Relaxed structures: NaSbO3/AgTaO3 on SrTiO3(001)

Each layer is strained to the substrate's lattice, and an alloy is one ordered cell. In a superlattice, the layers' middles were held while the interfaces relaxed.

A superlattice of the two layers (Ag11Na13O72Sb13Ta11), relaxed in r2SCAN:
120
Lattice="5.524 0 0 0 5.524 0 0 0.3766 46.5027" pbc="T T T"
Ta 0.012 0.019 0.025
Sb 2.76 2.776 0.021
O 3.946 1.193 0.264
O 4.33 3.953 0.266
O 0.323 0.037 1.985
Ag 2.756 0.027 1.988
O 2.408 2.796 1.971
Ag 5.516 2.786 1.98
O 4.329 1.627 3.738
O 3.963 4.388 3.737
Ta 2.764 2.825 3.943
Ta 0.008 0.062 3.951
O 1.575 1.256 4.169
O 1.194 4.018 4.169
Ag 2.777 0.1 5.918
O 5.235 0.102 5.921
O 3.048 2.864 5.911
Ag 5.509 2.862 5.917
O 1.178 1.719 7.688
O 1.584 4.481 7.688
Ta 0 0.137 7.888
Ta 2.762 2.899 7.888
O 3.94 1.316 8.088
O 4.346 4.078 8.088
O 0.28 0.171 9.86
Ag 2.748 0.171 9.86
Ag 0.014 2.933 9.86
O 2.482 2.933 9.86
O 4.346 1.788 11.632
O 3.94 4.55 11.632
Ta 0 0.205 11.832
Ta 2.762 2.967 11.832
O 1.584 1.385 12.032
O 1.178 4.147 12.032
Ag 2.776 0.24 13.804
O 5.244 0.24 13.804
O 3.042 3.002 13.804
Ag 5.51 3.002 13.804
O 1.181 1.855 15.573
O 1.58 4.617 15.565
Ta 0.001 0.275 15.778
Ta 2.76 3.038 15.774
O 3.947 1.464 15.983
O 4.338 4.223 15.979
O 0.296 0.298 17.748
Ag 2.753 0.316 17.748
O 2.46 3.079 17.746
Ag 0.007 3.079 17.753
O 4.319 1.909 19.484
O 3.95 4.689 19.507
Ta 0.003 0.359 19.717
Ta 2.759 3.119 19.708
O 1.558 1.558 19.937
O 1.234 4.348 19.951
Na 2.771 0.417 21.648
Ag 5.523 3.155 21.647
O 5.148 0.352 21.669
O 3.133 3.11 21.667
O 1.173 1.971 23.279
O 1.634 4.763 23.3
Sb 0.006 0.364 23.598
Sb 2.77 3.138 23.603
O 3.929 1.548 23.915
O 4.354 4.323 23.954
O 0.482 0.502 25.51
Na 5.486 2.948 25.511
O 2.28 3.246 25.511
Na 2.802 5.72 25.502
O 3.928 1.552 27.074
O 4.36 4.313 27.075
Sb 0 0.377 27.419
Sb 2.764 3.139 27.42
O 1.167 1.962 27.764
O 1.597 4.725 27.759
O 5.033 0.258 29.327
Na 2.718 0.563 29.326
O 3.254 3.021 29.327
Na 0.045 3.326 29.327
O 1.167 1.962 30.89
O 1.595 4.724 30.89
Sb 0 0.377 31.235
Sb 2.762 3.139 31.235
O 3.929 1.554 31.58
O 4.357 4.316 31.58
O 0.491 0.494 33.143
Na 5.479 2.951 33.143
O 2.271 3.256 33.143
Na 2.807 5.713 33.143
O 3.929 1.554 34.707
O 4.357 4.316 34.707
Sb 0 0.377 35.052
Sb 2.762 3.139 35.052
O 1.167 1.962 35.397
O 1.595 4.724 35.397
Na 2.717 0.564 36.96
O 3.253 3.021 36.96
Na 0.045 3.326 36.96
O 5.033 5.783 36.96
O 1.167 1.963 38.525
O 1.595 4.725 38.523
Sb 0 0.378 38.868
Sb 2.763 3.14 38.87
O 3.93 1.554 39.215
O 4.358 4.317 39.215
O 0.491 0.494 40.777
Na 5.481 2.955 40.782
O 2.274 3.261 40.778
Na 2.807 5.715 40.781
O 3.925 1.55 42.352
O 4.361 4.311 42.358
Sb 0.002 0.377 42.683
Sb 2.761 3.138 42.69
O 1.164 1.971 43.025
O 1.6 4.73 43.034
Na 2.746 0.538 44.609
O 3.227 3.038 44.602
Na 0.034 3.305 44.608
O 5.123 5.833 44.599
O 1.216 1.923 46.232
O 1.546 4.681 46.227
